Relaxed structures: amorphous SiO2/HfO2 with an oxide layer of 50% Be and 50% Ta

Each slab has the added oxide between SiO2 below and HfO2 above. Learned potentials melted, quenched and relaxed it. DFT then relaxed only its middle, for up to 12 steps.

A slab (Be4Hf24O110Si24Ta4), relaxed in r2SCAN:
166
Lattice="10.5 0 0 0 10.5 0 0 0 29" pbc="T T F"
O 1.498 8.148 5.296
O 4.139 8.991 5.426
O 9.318 9.075 5.398
O 3.448 6.298 5.716
O 6.758 9.815 5.666
Si 2.994 7.885 5.899
Si 0.307 8.926 6.088
O 0.81 10.486 6.191
Si 8.231 9.89 6.324
Si 5.265 9.789 6.352
O 5.073 0.924 6.527
O 8.931 0.849 6.716
O 4.364 3.748 6.757
O 0.397 2.699 6.969
Si 3.603 5.219 6.977
Si 0.012 1.104 7.079
Si 4.455 2.186 7.364
O 2.082 4.79 7.408
O 2.825 8.132 7.507
O 10.45 8.149 7.506
O 2.952 1.601 7.562
O 5.263 8.869 7.73
O 8.076 9.159 7.758
Si 1.056 3.74 8.077
O 4.382 6.175 8.085
O 8.307 6.559 8.177
Si 9.045 8.014 8.335
Si 4.171 7.804 8.366
O 0.596 0.721 8.577
O 5.297 2.321 8.763
Si 2.056 1.378 8.895
O 6.665 4.502 8.878
O 10.365 4.466 8.884
O 1.756 2.922 9.298
Si 7.505 5.803 9.416
Si 5.87 3.4 9.769
O 3.953 8.162 9.904
O 9.299 8.375 9.902
O 2.997 0.762 10.048
O 9.211 2.47 10.247
Si 9.71 4.022 10.278
O 6.645 6.856 10.28
O 4.629 4.13 10.503
O 8.535 5.102 10.462
O 6.7 2.461 10.803
O 8.16 0.094 10.963
Si 8.095 1.736 11.174
Si 8.961 9.212 11.221
Si 3.761 8.076 11.531
Si 3.255 0.548 11.638
O 0.193 4.157 11.556
O 3.71 6.401 11.61
Be 6.632 7.491 11.624
Si 4.353 4.972 11.843
O 4.122 9.712 11.843
O 2.164 8.261 12.13
O 10.247 9.4 12.132
O 1.747 0.43 12.23
O 8.087 8.123 12.209
O 3.865 1.697 12.591
O 5.834 4.931 12.628
O 5.414 7.793 12.578
O 8.327 2.028 12.736
Si 1.249 9.492 12.684
O 3.336 4.198 12.841
O 9.09 5.729 12.944
Si 10.48 4.88 12.965
O 1.162 5.942 13.251
Si 8.741 7.195 13.503
Si 3.621 2.856 13.702
Si 5.974 4.362 14.144
O 10.384 3.794 14.188
O 5.132 3.009 14.347
O 10.021 7.714 14.301
O 1.409 9.347 14.314
O 7.374 7.038 14.373
Ta 5.308 7.678 14.537
Hf 8.675 2.078 14.648
O 3.426 7.442 14.608
O 10.142 0.743 14.737
Ta 1.49 7.148 14.685
O 2.52 2.813 14.886
O 7.464 4.191 14.855
O 5.568 9.42 14.903
O 5.431 5.572 15.091
Be 5.819 0.345 15.519
O 7.305 0.916 15.546
O 1.448 5.611 15.786
Hf 0.997 3.681 15.897
Ta 0.494 10.129 16.006
Ta 7.3 5.849 16.18
O 9.611 2.769 16.334
O 4.753 0.914 16.401
O 1.177 8.181 16.396
O 6.053 7.3 16.535
O 9.127 9.825 16.644
O 1.654 0.951 16.724
O 8.756 6.801 16.671
Be 7.808 0.243 16.933
Hf 3.527 1.506 17.694
O 7.384 4.598 17.69
O 3.518 3.467 17.841
O 0.301 4.209 17.875
O 3.704 8.67 17.906
O 6.985 9.578 17.873
O 0.446 9.624 18.107
O 7.738 1.441 18.159
Hf 9.006 3.044 18.207
Hf 9.004 8.379 18.2
Hf 1.888 8.064 18.402
Hf 5.511 8.097 18.381
O 2.322 6.172 18.943
O 10.428 7.125 18.934
O 5.132 6.222 19.033
O 7.509 7.198 19.033
O 4.972 1.055 19.345
O 10.09 1.892 19.318
Hf 3.728 4.705 19.379
O 2.463 1.049 19.506
Hf 0.494 5.276 19.515
Hf 6.882 0.236 19.568
Hf 6.999 5.369 19.595
Hf 0.599 0.299 19.694
O 8.925 4.38 19.898
O 8.905 9.589 19.909
O 5.546 3.979 20.093
O 1.865 9.061 20.136
O 5.665 9.146 20.101
O 1.977 3.997 20.151
Be 3.766 0.694 20.259
O 0.249 0.014 21.707
O 3.734 0.007 21.701
O 7.253 0.009 21.706
O 0.25 5.263 21.702
O 3.75 5.259 21.705
O 7.232 5.262 21.707
O 0.244 2.74 21.904
O 3.743 2.73 21.888
O 7.238 2.736 21.894
O 0.249 7.986 21.894
O 3.747 7.982 21.896
O 7.25 7.986 21.904
Hf 1.996 3.853 22.185
Hf 5.489 3.856 22.189
Hf 8.991 3.851 22.187
Hf 1.997 9.104 22.187
Hf 5.496 9.097 22.186
Hf 9 9.105 22.193
Hf 0.245 1.268 23.291
Hf 3.741 1.267 23.283
Hf 7.241 1.27 23.285
Hf 0.248 6.52 23.285
Hf 3.746 6.516 23.289
Hf 7.245 6.515 23.291
O 5.491 10.476 23.649
O 1.998 2.418 23.713
O 5.488 2.416 23.713
O 8.987 2.417 23.713
O 1.998 5.226 23.657
O 5.491 5.224 23.667
O 8.994 5.226 23.653
O 1.996 7.668 23.715
O 5.495 7.666 23.716
O 9.001 7.666 23.716
O 1.992 10.476 23.663
O 8.998 10.477 23.664

A slab (Be4Hf24O110Si24Ta4), relaxed in r2SCAN:
166
Lattice="10.5 0 0 0 10.5 0 0 0 29" pbc="T T F"
O 9.98 6.447 5.296
O 8.835 9.25 5.317
O 1.002 4.284 5.643
O 8.344 1.584 5.724
Si 9.176 7.733 5.935
O 8.813 4.104 6.038
O 4.013 0.08 6.098
O 3.7 4.014 6.06
Si 10.143 5.045 6.137
O 7.734 7.048 6.127
O 5.351 8.254 6.091
Si 8.335 0.041 6.246
O 2.123 1.965 6.163
O 6.27 3.27 6.308
Si 2.203 3.553 6.468
O 1.362 9.98 6.522
Si 7.845 2.907 6.559
O 6.756 10.362 6.585
O 5.545 5.747 6.678
Si 5.262 9.753 6.714
Si 2.582 0.539 6.75
Si 6.294 7.138 6.808
Si 5.084 4.227 6.876
O 10.095 8.07 7.232
O 9.394 0.018 7.501
Si 0.196 9.522 7.587
O 10.331 5.324 7.739
O 1.98 3.914 8.056
O 7.871 2.614 8.174
O 2.798 0.661 8.35
O 4.989 9.603 8.301
O 4.756 4.007 8.446
O 6.611 7.559 8.355
Si 0.583 4.335 8.786
O 10.26 2.956 8.959
O 0.914 9.46 9.036
Si 6.093 8.861 9.226
Si 8.751 2.892 9.473
O 7.132 10.086 9.539
Si 2.103 10.403 9.62
Si 5.123 3.539 9.949
O 5.904 2.077 10.047
O 8.474 4.374 10.07
O 0.823 4.94 10.283
Si 6.995 0.922 10.477
O 8.444 1.681 10.498
O 5.973 4.845 10.466
O 3.136 9.538 10.475
O 5.44 8.359 10.6
O 1.411 0.931 10.665
O 3.832 3.421 10.911
Si 7.415 4.926 11.168
Si 4.123 8.735 11.467
O 7.904 6.349 11.804
O 6.649 0.303 11.926
Si 0.815 4.561 11.858
O 3.406 7.34 11.851
O 1.453 3.068 12.127
Si 1.555 1.424 12.178
O 7.355 3.801 12.334
O 9.883 4.525 12.58
O 1.793 5.538 12.683
O 3.036 1.302 12.799
O 4.419 9.524 12.818
Ta 3.742 3.333 12.875
Si 3.186 6.293 13.025
O 4.342 5.17 13.12
O 6.84 8.276 13.109
O 0.571 0.7 13.217
Si 7.154 9.871 13.161
O 8.769 10.009 13.185
O 5.208 2.402 13.309
Si 7.765 6.971 13.335
O 8.952 2.057 13.789
Ta 8.556 3.85 13.803
Si 9.65 0.597 13.966
Hf 4.553 0.537 14.126
O 7.198 5.653 14.126
O 8.959 7.415 14.343
O 6.447 0.007 14.469
O 2.797 3.362 14.535
O 3.101 7.02 14.492
Be 6.349 4.893 15.121
O 9.674 4.45 15.263
O 7.132 3.524 15.38
O 3.378 9.873 15.433
O 9.655 0.306 15.541
O 0.827 8.264 15.709
O 4.828 1.857 15.796
Ta 2.634 8.25 15.815
Be 6.318 2.25 16.019
O 5.414 5.382 16.223
Hf 9.338 7.634 16.311
Hf 3.028 2.753 16.427
O 1.676 1.485 16.853
Hf 8.866 4.128 17.003
O 8.176 6.087 16.962
O 7.211 1.732 17.202
Hf 8.952 0.565 17.375
O 8.486 9.049 17.359
O 2.607 4.417 17.569
O 3.015 7.618 17.616
O 9.728 2.459 17.838
Ta 6.161 5.778 17.849
Be 1.503 0.575 18.049
O 0.106 7.4 17.994
O 6.299 7.623 17.972
O 3.948 2.195 18.205
O 10.375 4.873 18.202
O 7.204 4.14 18.339
Hf 1.61 6.008 18.38
O 0.118 10.436 18.515
Be 4.05 0.718 18.628
O 2.711 10.389 18.745
O 4.772 5.248 19.007
O 5.118 10.15 19.044
O 7.797 0.306 19.214
Hf 7.047 2.254 19.268
Hf 6.878 8.972 19.401
Hf 3.548 3.683 19.536
Hf 3.604 8.739 19.503
Hf 10.413 8.713 19.494
Hf 0.129 3.403 19.583
O 1.774 2.401 19.97
O 1.799 4.97 19.973
O 1.74 7.805 19.967
O 8.651 7.998 20.015
O 5.286 2.557 20.127
O 8.804 2.654 20.138
O 5.252 7.847 20.147
O 3.493 3.74 21.69
O 6.998 3.744 21.692
O 10.495 3.741 21.686
O 0 8.99 21.699
O 3.509 8.993 21.697
O 7.004 8.995 21.702
O 0 1.216 21.881
O 3.5 1.217 21.887
O 7 1.221 21.893
O 0 6.469 21.885
O 3.5 6.47 21.884
O 6.999 6.471 21.892
Hf 1.749 2.335 22.171
Hf 5.249 2.335 22.178
Hf 8.751 2.336 22.174
Hf 1.75 7.586 22.18
Hf 5.251 7.587 22.184
Hf 8.751 7.589 22.185
Hf 3.496 5 23.271
Hf 6.998 5.001 23.276
Hf 10.498 4.999 23.269
Hf 0.002 10.254 23.277
Hf 3.501 10.252 23.279
Hf 7.001 10.253 23.283
O 1.746 3.71 23.64
O 5.247 3.71 23.645
O 8.749 3.711 23.643
O 1.753 8.961 23.648
O 1.748 0.903 23.702
O 5.248 0.903 23.707
O 8.755 0.904 23.704
O 1.749 6.15 23.7
O 5.245 6.149 23.707
O 8.751 6.151 23.704
O 5.252 8.963 23.653
O 8.752 8.962 23.657

A slab (Be4Hf24O110Si24Ta4), relaxed in r2SCAN:
166
Lattice="10.5 0 0 0 10.5 0 0 0 28" pbc="T T F"
O 6.786 10.088 5.013
O 1.712 0.873 5.142
O 9.535 0.22 5.219
O 4.285 0.281 5.207
O 4.627 8.132 5.273
O 4.343 5.45 5.52
O 7.779 2.079 5.573
O 3.583 2.873 5.565
O 2.183 6.984 5.588
Si 5.308 9.598 5.624
Si 8.001 0.454 5.751
Si 3.167 1.306 5.774
O 9.868 6.897 5.898
Si 0.483 0.132 5.953
Si 3.774 6.914 5.984
O 8.024 4.979 6.164
O 0.832 9.074 6.227
Si 4.42 4.039 6.348
Si 0.841 7.464 6.376
Si 7.532 3.424 6.497
O 5.934 3.531 6.555
Si 8.569 6.41 6.787
O 7.524 7.674 7.029
O 5.565 9.463 7.221
O 7.997 10.326 7.281
O 0.487 0.898 7.4
O 3.092 1.121 7.379
O 3.866 6.94 7.629
O 8.294 2.97 7.848
Si 7.041 9.083 7.783
O 3.903 4.361 7.862
O 1.005 6.893 7.9
Si 1.804 0.98 8.345
O 9.058 6.115 8.297
Si 3.947 5.738 8.735
Si 10.39 6.659 9.08
O 1.657 10.027 9.132
O 5.494 5.974 9.266
Si 7.762 2.797 9.368
O 7.262 9.14 9.383
O 2.002 2.036 9.533
O 7.371 1.281 9.674
O 6.436 3.64 9.75
O 10.385 8.066 9.843
O 9.612 10.474 9.783
O 3.014 5.698 10.059
Si 0.43 9.57 10.096
Si 8.038 10.383 10.125
O 8.972 3.335 10.304
O 10.427 5.553 10.285
Si 6.201 5.1 10.428
Si 9.139 4.811 10.934
O 7.706 5.606 10.856
Si 2.208 2.11 11.148
O 3.125 3.402 11.368
Si 3.444 4.972 11.484
O 5.077 5.101 11.62
O 0.855 9.769 11.633
O 0.695 2.087 11.732
O 7.877 10.327 11.726
O 2.956 0.909 11.981
O 5.571 0.862 12.402
O 9.466 4.558 12.546
O 2.61 5.508 12.757
O 6.504 8.151 12.774
Be 7.124 9.485 12.791
Be 0 3.033 12.858
O 7.157 3.517 12.882
Ta 0.296 0.406 13.105
Si 4.136 0.641 13.084
Hf 7.313 1.516 13.16
O 9.404 1.799 13.284
Si 8.119 4.575 13.596
O 1.175 3.417 13.739
O 7.443 6.009 13.767
O 9.77 9.556 13.765
O 3.967 9.661 13.776
Si 6.412 7.215 14.047
Si 2.084 4.653 14.096
O 7.356 10.257 14.16
O 4.082 1.753 14.278
O 4.825 6.794 14.317
O 1.235 0.777 14.634
O 3.53 4.314 14.849
O 6.777 2.228 15.07
O 8.739 4.222 15.055
O 1.183 5.569 15.057
Ta 3.715 8.299 15.123
O 1.926 8.353 15.221
Be 4.347 5.602 15.438
Hf 8.606 9.176 15.369
Ta 5.001 2.912 15.46
O 6.823 7.976 15.459
O 9.821 7.585 15.693
O 5.654 4.755 15.848
Be 8.117 2.895 15.946
Hf 10.071 5.584 16.153
O 9.424 2.212 16.518
O 3.561 6.547 16.463
Hf 0.771 1.335 16.597
O 4.375 9.12 16.621
O 10.047 10.022 16.606
Hf 0.857 8.498 16.977
O 4.519 2.276 17.073
O 1.864 2.849 17.138
O 7.775 9.902 17.134
O 8.134 6.359 17.208
O 7.385 3.324 17.287
O 1.963 10.234 17.256
Hf 6.279 8.635 17.648
Hf 6.521 5.112 17.728
O 0.587 6.615 17.666
O 9.92 4.576 17.964
O 5.51 6.901 18.272
Hf 8.925 2.927 18.542
O 4.713 4.55 18.476
Hf 3.544 6.322 18.531
O 10.287 1.151 18.629
Hf 3.233 3.094 18.556
Hf 3.482 10.018 18.626
O 5.417 9.997 18.661
Ta 9.024 10.207 18.652
Hf 9.298 6.612 18.804
O 10.174 8.603 18.776
O 2.655 8.18 18.968
O 7.819 1.153 19.189
O 2.746 1.268 19.244
O 2.327 4.818 19.172
O 7.732 8.293 19.153
O 7.789 4.811 19.276
O 3.686 3.008 20.817
O 8.937 3.004 20.813
O 3.687 6.506 20.815
O 8.936 6.502 20.813
O 3.686 10.005 20.816
O 8.935 10.002 20.814
O 1.158 3.004 21.012
O 6.408 3.003 21.01
O 1.158 6.505 21.01
O 6.407 6.503 21.009
O 1.158 10.005 21.011
O 6.407 10.003 21.009
Hf 2.27 1.255 21.299
Hf 7.52 1.253 21.295
Hf 2.271 4.756 21.299
Hf 7.521 4.753 21.296
Hf 2.272 8.255 21.298
Hf 7.52 8.254 21.296
Hf 4.935 3.003 22.401
Hf 10.183 3.003 22.399
Hf 4.934 6.503 22.399
Hf 10.183 6.503 22.399
Hf 4.934 10.002 22.4
Hf 10.184 10.002 22.4
O 0.829 1.253 22.823
O 3.637 1.256 22.774
O 6.079 1.253 22.822
O 8.886 1.256 22.771
O 0.827 4.753 22.821
O 3.637 4.76 22.775
O 6.079 4.752 22.821
O 8.887 4.755 22.772
O 0.829 8.254 22.823
O 3.637 8.256 22.774
O 6.08 8.252 22.819
O 8.886 8.254 22.771

A slab (Be4Hf24O110Si24Ta4), relaxed in r2SCAN:
166
Lattice="10.5 0 0 0 10.5 0 0 0 29" pbc="T T F"
O 10.209 9.089 5.491
O 7.659 10.104 5.482
O 9.969 1.146 5.579
O 5.818 1.536 5.596
O 5.078 9.391 5.556
O 4.571 6.675 5.673
O 2.568 8.235 5.692
O 1.618 2.688 5.842
O 4.926 4.071 6.043
Si 9.177 10.267 6.012
Si 6.171 0 6.058
O 2.42 5.132 6.083
Si 4.148 8.184 6.146
O 7.561 3.459 6.231
Si 1.2 8.951 6.206
O 1.77 10.483 6.218
Si 0.911 1.338 6.348
Si 6.017 2.934 6.436
Si 4.015 5.354 6.461
Si 1.333 4.062 6.676
O 10.188 4.301 6.683
Si 8.727 3.839 7.32
O 0.701 8.116 7.51
O 6.209 0.022 7.688
O 9.097 10.41 7.652
O 4.386 8.223 7.769
O 0.667 1.459 7.947
O 5.759 2.565 8.006
O 4.184 5.686 8.069
O 1.819 3.884 8.198
O 8.077 5.046 8.181
O 8.884 2.545 8.294
Si 9.695 1.157 8.538
Si 5.887 1.155 8.797
Si 4.749 7.035 8.829
O 6.361 6.863 9.039
Si 0.97 7.788 9.044
O 1.446 6.228 9.273
Si 7.302 5.627 9.492
Si 1.732 4.66 9.623
O 4.587 0.819 9.667
O 2.087 8.749 9.702
O 7.155 1.133 9.829
O 10.139 8.062 9.905
O 9.969 0.758 10.016
O 4.177 7.427 10.295
O 3.117 4.249 10.382
O 6.559 4.46 10.396
O 8.184 6.37 10.609
O 0.557 4.148 10.673
O 8.143 9.371 10.928
Si 3.045 8.402 10.969
Si 7.466 0.326 11.202
Si 4.485 0.628 11.275
Si 9.574 8.639 11.293
O 3.533 9.861 11.541
Si 10.133 0.781 11.597
O 3.943 2.046 11.841
Si 3.519 3.635 11.839
O 5.972 0.163 11.863
O 0.066 9.764 11.949
O 0.712 1.856 12.04
Si 6.37 4.264 12.014
O 8.609 1.096 12.093
Si 0.688 3.481 12.17
Si 7.882 6.797 12.154
O 2.346 7.697 12.245
O 4.806 4.48 12.346
O 9.333 7.484 12.427
O 6.697 7.786 12.596
O 7.016 3.001 12.743
O 2.176 3.834 12.745
O 7.479 5.319 12.803
O 9.958 3.816 13.185
Be 8.262 3.864 13.361
O 8.471 9.55 14.007
Hf 2.485 8.411 14.123
O 4.394 8.861 14.078
Ta 6.277 9.058 14.072
O 6.152 0.357 14.515
Be 9.829 3.093 14.709
O 0.899 9.489 14.68
O 4.82 2.914 14.918
O 8.284 3.416 14.867
O 10.479 1.621 14.952
Ta 9.688 10.241 15.145
Hf 6.665 2.148 15.291
O 6.752 8.047 15.503
O 2.56 7.231 15.633
O 2.2 3.866 15.806
O 8.25 0.943 15.891
O 8.848 6.01 16.073
O 10.296 3.739 16.213
O 3.163 0.954 16.297
Be 0.432 2.265 16.291
Ta 3.589 2.765 16.262
Be 1.05 4.638 16.447
O 6.664 3.699 16.718
O 9.264 9.344 16.809
Ta 8.348 4.387 16.949
Hf 7.981 7.53 17.067
O 6.085 1.379 17.295
O 1.081 5.752 17.49
O 1.02 1.669 17.558
Hf 2.487 7.288 17.606
O 6.929 5.977 17.724
O 1.284 9.078 17.682
Hf 7.868 0.431 17.799
O 6.855 9.124 17.908
Hf 2.53 0.143 18.044
O 8.785 2.357 18.044
O 4.043 3.18 18.035
O 3.784 8.888 18.037
O 3.883 6.106 18.317
O 8.968 4.737 18.704
O 9.308 7.445 18.758
Hf 5.385 2.111 19.103
Hf 5.564 5.659 19.131
O 9.293 0.181 19.249
Hf 10.392 2.045 19.206
Hf 0.068 5.669 19.244
Hf 10.438 9.03 19.179
Hf 5.363 9.288 19.21
O 4.056 0.563 19.281
O 1.273 0.369 19.705
O 6.594 0.47 19.68
O 0.901 3.825 19.683
O 6.273 3.839 19.716
O 1.299 7.383 19.673
O 6.126 7.454 19.783
O 5.24 2.138 21.348
O 10.49 2.136 21.343
O 5.243 5.636 21.347
O 10.495 5.639 21.346
O 5.243 9.139 21.348
O 10.493 9.14 21.346
O 2.518 2.138 21.545
O 7.769 2.137 21.543
O 2.522 5.636 21.544
O 7.771 5.637 21.541
O 2.521 9.138 21.544
O 7.77 9.137 21.55
Hf 1.407 0.386 21.829
Hf 6.658 0.387 21.833
Hf 1.408 3.887 21.83
Hf 6.657 3.887 21.83
Hf 1.41 7.387 21.83
Hf 6.659 7.387 21.832
Hf 3.993 2.137 22.935
Hf 9.245 2.136 22.931
Hf 3.995 5.635 22.933
Hf 9.244 5.636 22.931
Hf 3.995 9.137 22.933
Hf 9.247 9.136 22.934
O 0.043 0.388 23.303
O 5.291 0.389 23.305
O 0.04 3.887 23.301
O 5.291 3.886 23.304
O 0.042 7.388 23.302
O 5.292 7.385 23.304
O 2.85 0.388 23.356
O 8.101 0.389 23.358
O 2.849 3.888 23.359
O 8.099 3.887 23.354
O 2.851 7.388 23.355
O 8.101 7.384 23.358

A slab (Be4Hf24O110Si24Ta4), relaxed in r2SCAN:
166
Lattice="10.5 0 0 0 10.5 0 0 0 29" pbc="T T F"
O 7.376 3.233 5.141
O 6.539 0.26 5.549
Si 7.037 1.801 5.926
O 9.09 5.178 6.041
O 6.461 5.6 6.095
Si 7.638 4.477 6.182
O 8.537 1.467 6.454
O 10.352 9.984 6.511
O 4.227 7.091 6.555
O 6.605 8.215 6.614
O 0.634 2.072 6.734
O 5.668 2.308 6.666
O 10.481 7.232 6.769
Si 6.073 9.755 6.766
Si 5.798 6.813 6.924
O 4.453 9.65 6.903
Si 9.944 0.983 7.04
O 2.06 8.692 7.036
O 3.15 3.108 7.131
O 0.946 4.693 7.143
Si 10.15 5.696 7.167
Si 0.469 8.68 7.286
Si 3.575 8.362 7.373
Si 1.544 3.213 7.472
O 7.687 3.846 7.68
Si 4.573 2.698 7.792
O 6.627 10.364 8.181
O 5.784 6.479 8.531
O 9.738 0.863 8.641
O 4.537 1.378 8.748
O 5.279 3.87 8.707
O 9.519 5.755 8.66
O 0.088 8.867 8.868
O 3.736 7.984 8.962
O 1.504 2.949 9.06
Si 6.876 3.673 9.064
Si 5.978 0.838 9.313
O 7.011 2.088 9.446
Si 10.408 10.273 9.648
Si 4.856 7.093 9.755
O 1.4 0.361 9.855
O 7.72 4.525 10.098
Si 9.065 5.446 10.159
Si 1.667 1.876 10.297
O 4.21 5.866 10.605
O 5.608 8.076 10.803
O 5.502 0.653 10.894
O 10.382 4.854 10.873
O 9.668 10.152 11.044
O 3.037 1.708 11.132
O 8.588 6.653 11.113
O 4.957 3.368 11.25
O 0.612 2.447 11.378
Si 4.554 1.79 11.594
Si 3.959 4.677 11.665
O 2.35 4.4 11.774
Si 0.758 3.978 11.886
O 7.401 9.58 12.011
Si 6.273 8.462 12.25
Si 8.815 10.247 12.419
O 7.534 4.68 12.623
Si 8.099 6.213 12.63
O 8.687 1.278 12.96
O 6.835 7.138 12.953
O 4.591 4.882 13.128
O 4.709 1.884 13.231
O 0.12 4.061 13.383
O 5.274 8.989 13.398
Hf 6.299 3.524 13.503
O 9.527 9.36 13.581
O 9.237 6.37 13.706
O 1.22 1.572 13.846
Be 10.246 5.402 14.178
O 3.279 10.272 14.215
Hf 9.824 2.148 14.428
Ta 2.893 1.572 14.552
Be 4.175 4.758 14.701
O 3.141 3.482 14.946
O 7.924 3.244 15.002
O 5.77 4.391 15.112
Ta 4.703 9.346 15.165
Si 9.559 9.409 15.214
O 3.307 5.856 15.392
O 0.414 5.686 15.498
O 9.713 0.503 15.584
O 0.311 8.491 15.797
O 8.159 8.778 15.792
O 5.511 0.351 15.853
O 0.366 3.017 15.966
O 3.108 8.59 16.102
O 5.512 7.834 16.186
Si 7.144 4.012 16.329
Hf 1.89 4.603 16.275
O 2.713 1.241 16.382
Be 0.179 6.909 16.512
Be 1.644 8.88 16.496
O 7.079 5.636 16.719
O 6.056 3.041 17.055
Hf 3.843 6.867 17.069
Ta 7.574 7.433 17.052
O 9.328 6.988 17.399
O 1.625 6.499 17.453
O 8.432 3.738 17.557
O 3.842 4.892 17.749
Hf 5.895 1.259 17.779
O 7.737 0.562 17.854
Hf 10.276 2.605 17.856
O 1.538 9.471 17.908
O 1.05 4.069 18.159
O 4.572 10.128 18.211
Hf 2.804 0.763 18.31
O 6.75 8.014 18.641
O 0.943 1.266 18.693
O 4.075 2.216 18.836
O 3.901 7.45 18.975
Hf 1.058 5.701 19.393
O 6.71 2.378 19.536
Hf 4.447 4.093 19.471
Hf 7.993 4.023 19.614
O 0.592 7.622 19.641
Hf 5.111 8.812 19.616
O 9.288 2.431 19.661
Ta 0.925 9.386 19.712
Hf 8.064 0.815 19.75
O 6.214 4.979 20.029
O 9.729 5.132 20.081
O 9.761 10.184 20.142
O 2.79 5.04 20.193
O 2.684 10.135 20.156
O 6.329 10.363 20.219
O 1.041 3.75 21.819
O 4.535 3.75 21.817
O 8.038 3.755 21.813
O 1.036 9.001 21.815
O 4.544 9.002 21.814
O 8.034 9.003 21.816
O 1.037 1.026 22.015
O 4.54 1.026 22.009
O 8.038 1.031 22
O 1.04 6.276 22.011
O 4.538 6.278 22.007
O 8.037 6.278 22.008
Hf 2.789 5.161 22.303
Hf 6.287 5.162 22.298
Hf 9.788 5.164 22.298
Hf 2.788 10.413 22.298
Hf 6.29 10.411 22.298
Hf 9.786 10.413 22.299
Hf 1.038 2.499 23.403
Hf 4.54 2.495 23.4
Hf 8.038 2.497 23.395
Hf 1.038 7.747 23.399
Hf 4.54 7.747 23.398
Hf 8.037 7.748 23.399
O 2.79 1.348 23.826
O 6.293 1.346 23.823
O 9.783 1.349 23.826
O 2.788 3.789 23.777
O 6.287 3.788 23.768
O 9.786 3.791 23.77
O 2.79 6.599 23.826
O 6.287 6.597 23.825
O 9.788 6.599 23.824
O 2.788 9.04 23.767
O 6.287 9.039 23.774
O 9.783 9.04 23.771
